Relaxed structures from a DFT study of the aqueous cleavage of the Si-O bond of Si(CH2SiH3)(OH)2-OSiH3 (a cluster model of a low-k film or a silane's monolayer) by water; 3 further explicit waters

They can include metastable forms and fragments. Learned potentials proposed many of the starting structures.

The reactants' complex (1 C, 18 H, 7 O and 3 Si atoms, singlet), relaxed in B3LYP-D4 in a continuum of water:
29
pbc="F F F"
O 0.446 1.454 0.24
Si -0.811 0.422 0.438
O -1.262 -0.217 -1.014
C -2.183 1.314 1.292
Si -1.806 2.039 2.979
O -0.385 -0.868 1.354
Si 0.777 -1.769 2.083
O 2.461 -1.771 -1.658
O 2.038 0.879 -1.874
O -0.111 -2.679 -1.488
O -0.358 1.012 -3.214
H 1.099 1.281 -0.485
H -1.027 0.284 -1.844
H -3.027 0.61 1.408
H -2.535 2.13 0.636
H -0.744 3.074 2.891
H -3.018 2.675 3.56
H -1.346 0.985 3.92
H 2.081 -1.594 1.395
H 0.914 -1.35 3.499
H 0.376 -3.194 2.029
H 1.544 -2.144 -1.598
H 2.864 -1.964 -0.798
H 0.566 1.068 -2.871
H 2.268 -0.089 -1.81
H -0.605 -1.836 -1.347
H -0.44 -3.03 -2.329
H 2.865 1.347 -2.064
H -0.644 1.931 -3.329

The products' complex (1 C, 18 H, 7 O and 3 Si atoms, singlet), relaxed in B3LYP-D4 in a continuum of water:
29
pbc="F F F"
O -0.862 -1.993 -0.203
Si -0.822 -0.798 0.911
O 0.799 -0.481 1.153
C -1.658 -1.383 2.45
Si -1.816 -0.147 3.851
O -0.174 1.993 -1.389
Si 1.215 2.758 -0.914
O 2.712 -1.022 -0.772
O -1.567 0.58 0.425
O 0.701 -1.726 -2.416
O -0.165 0.566 -3.601
H -0.334 -1.92 -1.039
H 1.036 0.278 1.708
H -1.108 -2.264 2.824
H -2.673 -1.73 2.188
H -2.3 -0.812 5.089
H -2.775 0.933 3.502
H -0.503 0.483 4.152
H 1.312 4.11 -1.52
H 1.152 2.883 0.56
H 2.413 1.974 -1.307
H 3.126 -0.184 -1.031
H -0.189 1.487 -2.258
H -1.11 1.125 -0.266
H 2.092 -0.784 -0.043
H 0.893 -2.527 -2.928
H 1.535 -1.504 -1.921
H 0.127 -0.317 -3.258
H -1.059 0.424 -3.949

An intermediate (1 C, 18 H, 7 O and 3 Si atoms, singlet), relaxed in B3LYP-D4 in a continuum of water:
29
pbc="F F F"
O -0.651 0.824 0.357
Si -0.057 -0.694 -0.164
O -0.436 -0.159 -1.847
C -1.144 -2.23 -0.296
Si -2.896 -1.945 0.277
O 0.394 -1.057 1.511
Si 0.234 -0.384 2.977
O 0.789 1.835 -3.031
O 2.549 1.528 -1.239
O 1.34 2.698 0.712
O 1.61 -0.786 -0.606
H -1.11 1.301 -0.351
H -0.404 -0.883 -2.488
H -1.204 -2.596 -1.335
H -0.728 -3.04 0.325
H -2.949 -1.556 1.711
H -3.557 -0.866 -0.505
H -3.729 -3.171 0.122
H 1.011 0.881 3.118
H 0.753 -1.336 3.998
H -1.178 -0.076 3.331
H 2.271 0.563 -1.012
H 1.913 1.769 -2.025
H 2.196 2.07 -0.444
H 0.268 2.647 -2.934
H 1.755 2.618 1.585
H 0.587 2.055 0.719
H 2.137 -1.109 0.142
H 0.237 1.099 -2.609
